Relaxed structures from a DFT study of gaseous Mo(O)Me; name: methyloxomolybdenum

They can include metastable forms and fragments. An ion may have rearranged or come apart. Learned potentials proposed many of the starting structures.

The neutral form of Mo(O)Me (1 C, 3 H, 1 Mo and 1 O atoms, quartet), relaxed in ωB97X-D3(BJ):
6
pbc="F F F"
Mo -0.423 0.049 -1.406
O 0.27 -1.063 -2.433
C -0.002 0.21 0.67
H 0.353 1.229 0.883
H 0.737 -0.496 1.051
H -0.935 0.07 1.235

The cation of Mo(O)Me (1 C, 3 H, 1 Mo and 1 O atoms, charge +1, triplet), relaxed in ωB97X-D3(BJ):
6
pbc="F F F"
Mo -0.335 0.096 -1.443
O 0.439 -1.189 -2.038
C -0.054 0.241 0.598
H 0.404 1.216 0.814
H 0.585 -0.554 0.983
H -1.038 0.189 1.085

The anion of Mo(O)Me (1 C, 3 H, 1 Mo and 1 O atoms, charge -1, triplet), relaxed in ωB97X-D3(BJ):
6
pbc="F F F"
Mo -0.632 0.262 -1.314
O -0.124 -0.69 -2.612
C 0.107 0.106 0.701
H 0.537 1.08 0.988
H 0.861 -0.67 0.868
H -0.748 -0.089 1.369
